Relaxed structures: P3112 V6C5(10-12) on Cmcm CrB(021)

1 cell of V6C5(10-12) on 6 of CrB(021), with [1-210] along [1-12]; the film is strained by +0.0% and −0.5% in the plane and +0.3% along its normal. The learned potential PET-MAD placed the film on the substrate, for up to three pairs of terminations. DFT then relaxed up to 6 Å on each side of the interface, with the rest of the substrate held and the rest of the film rigid, and the same atoms of each slab alone.

The interface (B60C60Cr60V72), relaxed in r2SCAN+rVV10:
252
Lattice="-1.4523 4.8553 0 -15.9757 -4.8553 0 0 0 40.32" pbc="T T F"
Cr -14.525 -2.567 7.09
Cr -11.62 -2.567 7.09
Cr -8.716 -2.567 7.09
Cr -7.263 2.288 7.09
Cr -4.359 2.288 7.09
Cr -1.454 2.288 7.09
Cr -15.975 -4.508 7.307
Cr -14.522 0.348 7.307
Cr -11.618 0.348 7.307
Cr -8.713 0.348 7.307
Cr -5.808 0.348 7.307
Cr -2.904 0.348 7.307
B -15.976 -1.107 7.779
B -13.071 -1.107 7.779
B -10.166 -1.107 7.779
B -7.262 -1.107 7.779
B -4.357 -1.107 7.779
B -2.905 3.749 7.779
B -15.977 -2.722 8.527
B -13.072 -2.722 8.527
B -10.167 -2.722 8.527
B -8.715 2.133 8.527
B -5.81 2.134 8.527
B -2.906 2.133 8.527
Cr -14.523 -4.156 9.268
Cr -13.071 0.699 9.268
Cr -10.166 0.699 9.268
Cr -7.261 0.699 9.268
Cr -4.357 0.699 9.268
Cr -1.452 0.699 9.268
Cr -14.523 -1.444 9.477
Cr -11.619 -1.444 9.477
Cr -8.714 -1.444 9.477
Cr -5.809 -1.444 9.477
Cr -4.357 3.411 9.477
Cr -1.452 3.411 9.477
B -15.976 -2.796 10.283
B -13.072 -2.796 10.283
B -10.167 -2.796 10.283
B -8.715 2.06 10.283
B -5.81 2.06 10.283
B -2.905 2.06 10.283
B -15.976 -4.495 10.828
B -14.524 0.36 10.828
B -11.619 0.36 10.828
B -8.714 0.36 10.828
B -5.81 0.36 10.828
B -2.905 0.36 10.828
Cr -15.976 -1.007 11.611
Cr -13.071 -1.007 11.611
Cr -10.166 -1.007 11.611
Cr -7.262 -1.007 11.611
Cr -4.357 -1.007 11.611
Cr -2.905 3.849 11.611
Cr -14.523 -3.176 11.802
Cr -11.619 -3.176 11.802
Cr -10.166 1.679 11.802
Cr -7.262 1.679 11.802
Cr -4.357 1.679 11.802
Cr -1.452 1.679 11.802
B -15.976 -4.544 12.591
B -14.523 0.311 12.591
B -11.619 0.311 12.591
B -8.714 0.311 12.591
B -5.809 0.311 12.591
B -2.905 0.311 12.591
B -14.533 -1.372 13.14
B -11.612 -1.371 13.142
B -8.707 -1.37 13.163
B -5.81 -1.37 13.162
B -4.357 3.482 13.154
B -1.464 3.481 13.151
Cr -15.992 -2.738 13.933
Cr -13.078 -2.732 13.915
Cr -10.153 -2.73 13.948
Cr -5.805 2.122 13.95
Cr -8.707 2.113 13.959
Cr -2.904 2.12 13.957
Cr -15.998 -0.06 14.121
Cr -13.073 -0.066 14.115
Cr -7.263 -0.053 14.148
Cr -10.161 -0.038 14.117
Cr -4.354 -0.049 14.126
Cr -1.463 -0.043 14.11
B -14.52 -1.423 14.914
B -11.631 -1.415 14.915
B -8.701 -1.421 14.947
B -5.783 -1.428 14.948
B -4.37 3.434 14.941
B -1.463 3.428 14.933
B -14.536 -3.091 15.426
B -11.636 -3.096 15.415
B -7.242 1.764 15.504
B -4.362 1.777 15.498
B -10.137 1.792 15.553
B -1.446 1.797 15.558
Cr -11.578 0.437 16.149
Cr -2.874 0.428 16.149
Cr -16.012 -4.445 16.175
Cr -14.564 0.396 16.165
Cr -8.724 0.404 16.237
Cr -5.786 0.387 16.217
Cr -15.977 -1.763 16.447
Cr -13.083 -1.781 16.447
Cr -10.182 -1.767 16.424
Cr -2.898 3.096 16.449
Cr -7.25 -1.777 16.487
Cr -5.788 3.053 16.542
B -11.675 -3.304 17.095
B -14.577 -3.18 17.167
B -4.311 1.621 17.24
B -7.249 1.697 17.292
B -10.184 1.666 17.429
B -1.484 1.641 17.453
B -16.137 0.047 17.617
B -12.709 -0.012 17.749
B -7.272 0.017 17.669
B -3.96 0.031 17.778
B -10.613 -0.054 17.94
B -1.981 -0.075 17.927
V -8.464 -1.319 18.705
V -1.252 3.54 18.734
V -14.49 0.51 18.766
V -5.653 0.806 18.805
V -10.697 -2.897 18.856
C -3.076 3.85 19.131
C -15.062 -4.326 19.186
C -10.307 -0.972 19.214
C -7.724 0.535 19.154
C -12.615 -2.581 19.372
V -12.217 -0.693 19.776
V -1.048 0.958 19.794
V -3.394 -0.585 19.9
V -9.751 0.871 19.936
V -7.372 2.487 19.927
V -14.536 -2.442 19.997
C -16.55 -2.069 20.442
C -5.357 -0.446 20.418
C -7.782 -2.049 20.459
C -14.101 -0.47 20.501
C -2.971 1.178 20.468
C -11.672 1.176 20.579
V -15.969 -0.213 21.028
V -7.287 -0.104 20.967
V -2.559 2.941 21.026
V -9.591 -1.757 21.141
V -12.13 -3.527 21.175
V -4.907 1.409 21.229
C -14.123 -3.1 21.735
C -9.244 0.134 21.75
C -6.842 1.767 21.71
C -4.419 3.401 21.702
V -4.83 -1.198 22.263
V -8.748 1.926 22.337
V -16.088 -2.677 22.353
V -11.201 0.564 22.382
V -13.716 -1.145 22.454
V -2.577 0.476 22.459
C -9.26 -2.484 22.979
C -15.584 -0.884 22.994
C -13.149 0.713 23.027
C -4.432 0.731 23.013
C -2.015 2.368 22.97
V -13.691 -3.79 23.469
V -3.914 2.727 23.495
V -11.242 -2.3 23.728
V -8.936 -0.572 23.658
V -6.318 1.169 23.65
V -1.482 4.201 23.758
C -15.564 -3.551 24.224
C -13.15 -1.926 24.238
C -10.727 -0.305 24.236
C -2.01 -0.298 24.227
C -8.295 1.295 24.229
C -5.888 2.933 24.234
V -10.234 1.687 24.746
V -15.064 -1.762 24.845
V -3.999 -0.15 24.809
V -12.52 -0.032 24.822
V -1.432 1.556 24.776
V -6.386 -1.714 24.972
C -10.741 -2.976 25.496
C -8.307 -1.346 25.477
C -5.877 0.291 25.46
C -1.055 3.522 25.486
V -7.727 0.517 26.014
V -12.694 -2.525 26.121
V -10.214 -1.185 26.107
V -3.028 3.949 26.118
V -15.189 -4.223 26.204
V -5.515 2.246 26.202
C -14.623 -2.366 26.75
C -12.183 -0.731 26.726
C -3.485 -0.73 26.736
C -1.062 0.886 26.75
C -7.362 2.481 26.756
V -16.599 -2.018 27.219
V -5.399 -0.365 27.255
V -7.791 -1.933 27.412
V -11.86 1.183 27.398
V -14.153 -0.538 27.468
V -2.944 1.109 27.506
C -12.194 -3.407 27.995
C -9.768 -1.79 27.965
C -16.077 -0.153 27.985
C -7.359 -0.155 27.98
C -4.939 1.48 27.974
C -2.511 3.063 27.984
V -11.702 -1.414 28.486
V -4.364 3.337 28.537
V -13.982 -3.124 28.57
V -0.562 -0.015 28.609
V -6.915 1.611 28.566
V -9.311 0.067 28.704
C -13.657 -1.231 29.244
C -11.228 0.404 29.225
C -2.523 0.434 29.243
C -8.795 2.06 29.203
V -9.234 -2.579 29.716
V -15.592 -0.757 29.834
V -4.495 0.863 29.811
V -6.974 -0.857 29.891
V -13.127 0.565 29.866
V -2.151 2.379 29.917
C -13.684 -3.838 30.477
C -8.827 -0.602 30.48
C -6.407 1.027 30.494
C -4.019 2.66 30.508
C -1.566 4.243 30.511
V -2.115 -0.199 30.979
V -8.345 1.468 30.987
V -13.348 -1.954 31.109
V -10.694 -0.195 31.123
V -15.646 -3.652 31.401
V -5.918 2.851 31.408
C -15.138 -1.668 31.709
C -3.98 -0.044 31.725
C -10.247 1.58 31.728
C -12.666 -0.113 31.788
C -6.461 -1.62 31.865
C -1.609 1.593 31.874
V -8.465 -1.476 32.147
V -10.728 -3.037 32.19
V -16.921 -1.375 32.17
V -5.81 0.241 32.155
V -14.652 0.357 32.226
V -3.564 1.76 32.209
C -15.052 -4.521 32.946
C -12.582 -2.747 32.941
C -10.244 -1.211 32.93
C -5.338 1.955 32.959
V -12.033 -1.06 33.325
